Relaxed structures from a DFT study of the reaction C5H13O2Si* + H* → C3H8 + C2H6O2Si* at a full inhibitor layer of trimethoxy(propyl)silane (bound by Si(nPr)(OMe)3 + H* → SiC5H13O2* + CH4O; 2.3 per nm²) on hydroxylated monoclinic ZrO2(-111), with 4.5 bridging OH per nm²

They can include metastable forms and reference structures, such as a clean host or a free molecule. Learned potentials proposed many of the starting structures, and made any amorphous part.

A slab (C15H48O84Si3Zr36), relaxed in r2SCAN+rVV10 with the first 45 atoms held:
186
Lattice="11.9703 0 0 -4.9808 11.1149 0 0 0 30" pbc="T T F"
H 0.136 2.003 6.001
H 6.455 5.707 6.001
H 0.808 9.414 6
H 7.439 2.711 6.131
H 1.79 6.416 6.131
H -3.862 10.115 6.135
O -0.314 2.757 6.399
O 6.005 6.461 6.4
O 0.357 10.167 6.4
O 7.946 3.331 6.665
O 2.297 7.037 6.664
O -3.355 10.739 6.665
O 10.665 0.424 7.316
O 5.014 4.129 7.315
O -0.636 7.834 7.316
O 4.149 0.677 7.63
O 8.146 0.699 7.563
Zr 9.684 2.355 7.648
O -1.501 4.382 7.631
O 2.496 4.404 7.561
Zr 4.033 6.059 7.648
O -3.155 8.109 7.562
O 4.819 8.087 7.63
Zr -1.617 9.764 7.648
Zr 3.741 2.632 8.046
Zr -1.91 6.337 8.046
Zr 4.411 10.042 8.046
Zr 6.226 0.108 8.101
Zr 0.575 3.813 8.1
Zr 6.894 7.518 8.101
O 1.751 2.014 8.175
O 8.07 5.719 8.178
O 2.42 9.424 8.178
Zr 0.501 0.4 8.405
Zr 6.821 4.106 8.405
Zr 1.17 7.811 8.405
O 5.89 2.14 8.743
O 0.24 5.845 8.743
O 6.559 9.55 8.743
O -0.659 2.231 9.026
O 5.661 5.936 9.027
O 0.01 9.641 9.027
O 8.57 3.07 9.241
O 2.919 6.775 9.241
O -2.731 10.48 9.241
O 3.79 2.988 9.989
O -1.859 6.69 9.991
O 4.458 10.405 9.99
O 6.67 0.181 10.316
O 1.023 3.882 10.318
O 7.347 7.585 10.316
O 0.247 0.312 10.538
O 6.569 4.019 10.541
O 0.92 7.728 10.54
Zr 5.547 2.034 10.862
Zr -0.103 5.739 10.861
Zr 6.215 9.445 10.864
O 4.251 0.467 11.107
O -1.395 4.169 11.107
Zr 6.057 6.029 11.149
O 4.918 7.88 11.078
Zr -0.266 2.319 11.157
Zr 0.403 9.737 11.157
Zr 8.62 3.534 11.269
Zr 2.97 7.257 11.263
Zr -2.685 10.946 11.268
O 9.732 1.733 11.384
O 4.083 5.447 11.389
O -1.57 9.143 11.384
Zr 8.446 0.149 11.589
Zr 2.794 3.856 11.579
Zr -2.854 7.559 11.585
O 1.792 1.846 11.9
O 8.131 5.55 11.903
O 2.458 9.283 11.899
O 7.29 1.977 12.083
O 1.647 5.688 12.083
O -4.009 9.389 12.08
O 4.575 2.993 12.449
O -1.05 6.697 12.45
O 5.251 10.394 12.454
O -0.28 2.648 13.196
O 6.113 6.442 13.162
O 0.394 10.069 13.2
O 8.907 3.59 13.492
O 3.241 7.35 13.452
O -2.393 11.005 13.492
O 8.135 0.044 13.698
O 2.426 3.724 13.666
O -3.154 7.458 13.68
Zr 7.82 5.454 14.05
Zr 1.487 1.736 14.055
Zr 2.157 9.162 14.057
Zr 7.636 2.033 14.323
Zr 2.041 5.73 14.276
Zr -3.66 9.43 14.313
O 0.25 0.147 14.544
O 5.669 1.49 14.485
Zr 4.511 3.309 14.451
O 6.572 3.881 14.547
O 0.046 5.179 14.513
Zr -1.093 6.972 14.468
O 6.34 8.877 14.492
Zr 5.203 10.655 14.483
O 0.946 7.56 14.552
Zr -1.266 3.614 14.729
O 4.128 5.357 14.703
Zr 5.033 7.269 14.706
Zr -0.605 11.039 14.733
O 9.734 1.649 15.033
O -1.558 9.066 15.021
O 3.271 1.748 15.126
O -2.365 5.438 15.107
O 3.945 9.1 15.14
O 0.519 2.748 15.7
O 6.833 6.468 15.703
O 1.192 10.186 15.703
H 1.076 3.451 16.085
H 7.384 7.196 16.061
H 1.737 10.891 16.105
O 7.698 1.453 16.316
O 2.117 5.105 16.302
O -3.583 8.794 16.294
O 10.211 0.095 16.742
Si 9.258 1.553 16.833
O 9.915 3.182 16.783
O 4.493 3.93 16.836
O -1.047 7.515 16.75
Si -2.034 8.947 16.829
O -1.39 10.58 16.789
O 4.233 6.73 16.851
Si 3.473 5.234 17.14
H 6.166 2.827 17.331
H 6.754 9.954 17.314
H 6.386 4.59 17.397
H 0.477 6.311 17.411
H 0.851 8.044 17.402
H 3.964 1.353 17.476
H -1.533 5.04 17.465
H 4.539 8.657 17.461
C 5.697 3.769 17.616
C 0.073 7.302 17.613
C 6.244 10.844 17.683
H -0.009 0.535 17.767
C 3.831 0.351 17.885
C 9.995 4.124 17.854
C 4.627 7.656 17.881
H 8.998 4.364 18.227
H 5.662 7.458 18.172
H 4.73 0.043 18.425
H 8.197 7.241 18.383
H 7.17 0.281 18.599
H 2.98 0.36 18.565
H 1.57 3.636 18.56
C 8.951 1.475 18.711
H -1.363 3.728 18.666
H 5.449 3.751 18.681
H -0.233 7.374 18.659
H 3.974 7.572 18.748
C -2.395 8.872 18.7
H 3.638 10.444 18.741
H 5.807 10.643 18.664
H -3.131 9.665 18.893
H 8.377 2.363 19.005
C 3.051 5.162 18.954
C 8.137 0.24 19.111
H -2.262 6.75 19.1
C -3.02 7.539 19.122
H 3.075 3.014 19.191
H 2.359 5.988 19.163
H 9.872 1.518 19.307
C 2.358 3.835 19.295
H -1.543 9.103 19.351
H 3.91 5.318 19.616
C 8.312 7.582 20.505
H 7.51 8.325 20.538
C 7.92 0.121 20.615
C 1.758 3.82 20.695
H 1.006 4.605 20.802
H 7.886 6.616 20.789
H 1.279 2.864 20.916
H 2.332 10.364 20.872
H 7.414 1.008 21.006
H 8.873 0.032 21.143
H -2.926 7.861 21.268
H 2.525 3.995 21.453

A slab (C15H48O84Si3Zr36), relaxed in r2SCAN+rVV10 with the first 45 atoms held:
186
Lattice="11.9703 0 0 -4.9808 11.1149 0 0 0 30" pbc="T T F"
H 0.136 2.003 6.001
H 6.455 5.707 6.001
H 0.808 9.414 6
H 7.439 2.711 6.131
H 1.79 6.416 6.131
H -3.862 10.115 6.135
O -0.314 2.757 6.399
O 6.005 6.461 6.4
O 0.357 10.167 6.4
O 7.946 3.331 6.665
O 2.297 7.037 6.664
O -3.355 10.739 6.665
O 10.665 0.424 7.316
O 5.014 4.129 7.315
O -0.636 7.834 7.316
O 4.149 0.677 7.63
O 8.146 0.699 7.563
Zr 9.684 2.355 7.648
O -1.501 4.382 7.631
O 2.496 4.404 7.561
Zr 4.033 6.059 7.648
O -3.155 8.109 7.562
O 4.819 8.087 7.63
Zr -1.617 9.764 7.648
Zr 3.741 2.632 8.046
Zr -1.91 6.337 8.046
Zr 4.411 10.042 8.046
Zr 6.226 0.108 8.101
Zr 0.575 3.813 8.1
Zr 6.894 7.518 8.101
O 1.751 2.014 8.175
O 8.07 5.719 8.178
O 2.42 9.424 8.178
Zr 0.501 0.4 8.405
Zr 6.821 4.106 8.405
Zr 1.17 7.811 8.405
O 5.89 2.14 8.743
O 0.24 5.845 8.743
O 6.559 9.55 8.743
O -0.659 2.231 9.026
O 5.661 5.936 9.027
O 0.01 9.641 9.027
O 8.57 3.07 9.241
O 2.919 6.775 9.241
O -2.731 10.48 9.241
O 3.789 2.987 9.989
O -1.862 6.692 9.989
O 4.458 10.397 9.99
O 6.672 0.174 10.317
O 1.022 3.879 10.316
O 7.342 7.584 10.317
O 0.25 0.316 10.539
O 6.57 4.022 10.539
O 0.92 7.727 10.539
Zr 5.546 2.035 10.862
Zr -0.105 5.74 10.862
Zr 6.216 9.445 10.863
O 4.252 0.467 11.105
O -1.398 4.172 11.105
O 4.922 7.877 11.104
Zr -0.265 2.322 11.155
Zr 6.055 6.027 11.156
Zr 0.404 9.733 11.156
Zr 8.619 3.539 11.268
Zr 2.968 7.245 11.268
Zr -2.682 10.949 11.268
O 9.73 1.736 11.381
O 4.08 5.441 11.382
O -1.57 9.146 11.382
Zr 8.446 0.151 11.581
Zr 2.796 3.857 11.58
Zr -2.854 7.561 11.582
O 1.796 1.855 11.906
O 8.117 5.559 11.908
O 2.466 9.265 11.908
O 7.292 1.98 12.075
O 1.641 5.685 12.076
O -4.009 9.389 12.077
O 4.589 2.998 12.446
O -1.062 6.702 12.447
O 5.258 10.406 12.448
O -0.273 2.658 13.194
O 6.05 6.365 13.193
O 0.398 10.07 13.193
O 8.91 3.592 13.485
O 3.258 7.299 13.482
O -2.392 11.003 13.484
O 8.131 0.048 13.679
O 2.479 3.752 13.675
O -3.17 7.457 13.678
Zr 1.487 1.744 14.055
Zr 7.808 5.449 14.056
Zr 2.156 9.154 14.055
Zr 7.645 2.028 14.309
Zr 1.996 5.732 14.307
Zr -3.654 9.437 14.309
O 0.257 0.157 14.538
O 5.67 1.481 14.478
Zr 4.532 3.273 14.466
O 6.576 3.866 14.537
O 0.02 5.185 14.481
Zr -1.117 6.976 14.469
O 0.926 7.568 14.537
O 6.341 8.888 14.483
Zr 5.203 10.68 14.469
Zr -1.273 3.612 14.731
Zr 5.044 7.315 14.728
Zr -0.605 11.024 14.729
O 9.736 1.65 15.013
O 4.082 5.359 15.004
O -1.563 9.063 15.008
O 3.276 1.732 15.112
O -2.375 5.434 15.115
O 3.945 9.137 15.114
O 0.53 2.77 15.688
O 6.848 6.475 15.694
O 1.197 10.18 15.69
H 1.079 3.477 16.086
H 7.398 7.186 16.082
H 1.743 10.884 16.094
O 7.704 1.424 16.292
O 2.059 5.109 16.288
O -3.59 8.816 16.291
O 10.218 0.107 16.744
O 4.584 3.819 16.749
O -1.062 7.525 16.747
Si 9.249 1.544 16.84
O 9.924 3.159 16.783
Si 3.6 5.243 16.844
O 4.269 6.859 16.787
Si -2.046 8.951 16.84
O -1.389 10.574 16.78
H 0.537 6.371 17.333
H 6.78 9.998 17.336
H 6.177 2.664 17.351
H 4.141 1.308 17.466
H -1.368 4.957 17.493
H 4.575 8.76 17.458
H 6.39 4.408 17.588
C 0.024 7.28 17.65
H 0.736 8.111 17.608
C 5.673 3.583 17.651
C 6.252 10.881 17.696
H -0.021 0.589 17.782
C 3.69 0.397 17.857
C 10.042 4.097 17.857
C 4.533 7.753 17.872
H 2.697 0.644 18.236
H 9.054 4.44 18.169
H 5.486 7.499 18.343
H 1.682 3.7 18.446
H 8.01 7.428 18.43
H 7.14 0.262 18.521
H 3.734 7.709 18.611
C 8.901 1.482 18.709
H 5.307 3.489 18.675
H -1.405 3.646 18.7
C 3.233 5.174 18.709
H -0.347 7.161 18.67
C -2.398 8.888 18.708
H 5.809 10.676 18.674
H -0.675 11.105 18.66
H 3.607 10.452 18.811
H 2.549 6.007 18.927
H -3.055 9.738 18.936
H 8.326 2.379 18.973
H 3.201 3.026 18.979
H -2.461 6.743 18.997
C 8.068 0.257 19.101
C 2.527 3.878 19.12
C -3.127 7.604 19.119
H 9.804 1.526 19.331
H -1.515 9.026 19.343
H 4.106 5.34 19.353
C 8.32 7.639 20.55
C 7.74 0.203 20.589
C 2.031 3.894 20.561
H 1.316 4.707 20.715
H 7.613 8.463 20.682
H 1.536 2.958 20.831
H 7.806 6.712 20.818
H 2.154 10.443 20.84
H 7.184 1.093 20.895
H 8.65 0.164 21.192
H 2.857 4.048 21.26
H -2.837 7.79 21.263

A slab (C12H40O84Si3Zr36), relaxed in r2SCAN+rVV10 with the first 45 atoms held:
175
Lattice="11.9703 0 0 -4.9808 11.1149 0 0 0 30" pbc="T T F"
H 0.136 2.003 6.001
H 6.455 5.707 6.001
H 0.808 9.414 6
H 7.439 2.711 6.131
H 1.79 6.416 6.131
H -3.862 10.115 6.135
O -0.314 2.757 6.399
O 6.005 6.461 6.4
O 0.357 10.167 6.4
O 7.946 3.331 6.665
O 2.297 7.037 6.664
O -3.355 10.739 6.665
O 10.665 0.424 7.316
O 5.014 4.129 7.315
O -0.636 7.834 7.316
O 4.149 0.677 7.63
O 8.146 0.699 7.563
Zr 9.684 2.355 7.648
O -1.501 4.382 7.631
O 2.496 4.404 7.561
Zr 4.033 6.059 7.648
O -3.155 8.109 7.562
O 4.819 8.087 7.63
Zr -1.617 9.764 7.648
Zr 3.741 2.632 8.046
Zr -1.91 6.337 8.046
Zr 4.411 10.042 8.046
Zr 6.226 0.108 8.101
Zr 0.575 3.813 8.1
Zr 6.894 7.518 8.101
O 1.751 2.014 8.175
O 8.07 5.719 8.178
O 2.42 9.424 8.178
Zr 0.501 0.4 8.405
Zr 6.821 4.106 8.405
Zr 1.17 7.811 8.405
O 5.89 2.14 8.743
O 0.24 5.845 8.743
O 6.559 9.55 8.743
O -0.659 2.231 9.026
O 5.661 5.936 9.027
O 0.01 9.641 9.027
O 8.57 3.07 9.241
O 2.919 6.775 9.241
O -2.731 10.48 9.241
O 3.793 2.995 9.986
O -1.866 6.685 9.982
O 4.455 10.407 9.993
O 6.671 0.176 10.315
O 1.029 3.863 10.312
O 7.335 7.592 10.314
O 0.257 0.315 10.541
O 6.572 4.027 10.539
O 0.915 7.723 10.537
Zr -0.082 5.713 10.828
Zr 5.551 2.036 10.865
Zr 6.195 9.457 10.866
O 4.249 0.465 11.095
O -1.387 4.165 11.112
O 4.917 7.881 11.103
Zr 0.415 9.73 11.145
Zr -0.264 2.308 11.166
Zr 6.045 6.027 11.159
Zr 8.62 3.535 11.267
Zr 2.959 7.267 11.29
Zr -2.67 10.941 11.275
O 9.733 1.735 11.386
O 4.082 5.448 11.399
O -1.577 9.134 11.379
Zr 8.432 0.149 11.602
Zr 2.808 3.854 11.582
Zr -2.881 7.568 11.552
O 1.823 1.832 11.926
O 8.117 5.567 11.909
O 2.455 9.28 11.917
O 7.301 1.99 12.064
O 1.643 5.682 12.058
O -4.029 9.393 12.09
O 4.587 2.995 12.44
O -1.073 6.687 12.385
O 5.248 10.411 12.464
O -0.254 2.615 13.199
O 6.062 6.396 13.197
O 0.37 10.093 13.164
O 8.923 3.618 13.497
O 3.258 7.289 13.496
O -2.392 10.932 13.549
O 8.125 0.08 13.706
O 2.498 3.748 13.683
O -3.146 7.48 13.668
Zr 1.526 1.715 14.069
Zr 7.81 5.464 14.059
Zr 2.085 9.223 14.169
Zr 2.017 5.733 14.299
Zr -1.074 6.89 14.324
Zr -3.709 9.437 14.293
Zr 7.666 2.064 14.35
O 0.035 5.132 14.372
O 5.693 1.518 14.453
Zr 4.531 3.282 14.471
O 6.567 3.902 14.494
O 0.902 7.521 14.53
O 6.335 8.904 14.49
Zr 5.171 10.71 14.49
O 0.246 0.158 14.562
Zr -1.253 3.581 14.722
Zr 5.021 7.329 14.727
Zr -0.467 11.029 14.772
O 9.752 1.667 15.001
O 4.081 5.365 15.035
O 3.305 1.725 15.135
O -2.336 5.456 15.132
O -1.456 8.899 15.119
O 3.951 9.149 15.124
O 1.095 10.127 15.623
O 0.583 2.77 15.683
O 6.849 6.479 15.688
H 1.111 3.488 16.082
H 7.37 7.139 16.173
O 2.015 5.226 16.3
O 7.731 1.753 16.358
O -3.601 8.97 16.413
Si -2.03 9.039 16.648
O 4.495 3.823 16.731
O 10.147 0.168 16.797
O 10.077 3.176 16.817
Si 3.568 5.283 16.847
O 4.273 6.89 16.788
Si 9.25 1.649 16.925
O -1.48 10.591 16.895
H 6.825 10.185 17.323
H 5.626 2.23 17.351
H 2.816 1.318 17.476
H -1.004 4.899 17.483
H 0.541 8.709 17.496
H 4.977 8.677 17.506
H -0.012 0.815 17.583
H 0.391 6.942 17.639
O -1.419 7.957 17.677
C 6.296 11.076 17.657
C 5.244 3.167 17.753
C -1.713 4.154 17.845
C 4.337 7.861 17.838
H 6.726 0.048 17.896
C 3.062 0.361 17.936
H 6.106 3.781 18.03
C -0.009 7.899 17.985
H 3.343 8.269 18.036
H 9.31 4.651 18.064
H -2.802 11.067 18.43
H 4.631 2.977 18.635
H 1.29 4.296 18.563
H 3.869 0.482 18.659
H 2.582 3.146 18.746
H -1.312 3.69 18.745
C 3.218 5.228 18.717
H 4.75 7.415 18.742
H 5.973 10.948 18.692
C 8.981 1.597 18.804
C 6.864 0.137 18.976
H 2.763 6.183 19.005
H 3.906 10.553 18.997
H 8.348 2.453 19.073
C 2.227 4.121 19.099
H 0.104 7.97 19.067
H 6.28 0.995 19.325
H 9.924 1.76 19.34
H 4.125 5.143 19.329
C 8.332 0.313 19.35
H 1.47 10.358 19.451
H 8.419 0.304 20.443
C 1.958 4.046 20.597
H 1.235 3.264 20.843
H 1.563 4.995 20.966
H 2.877 3.838 21.152
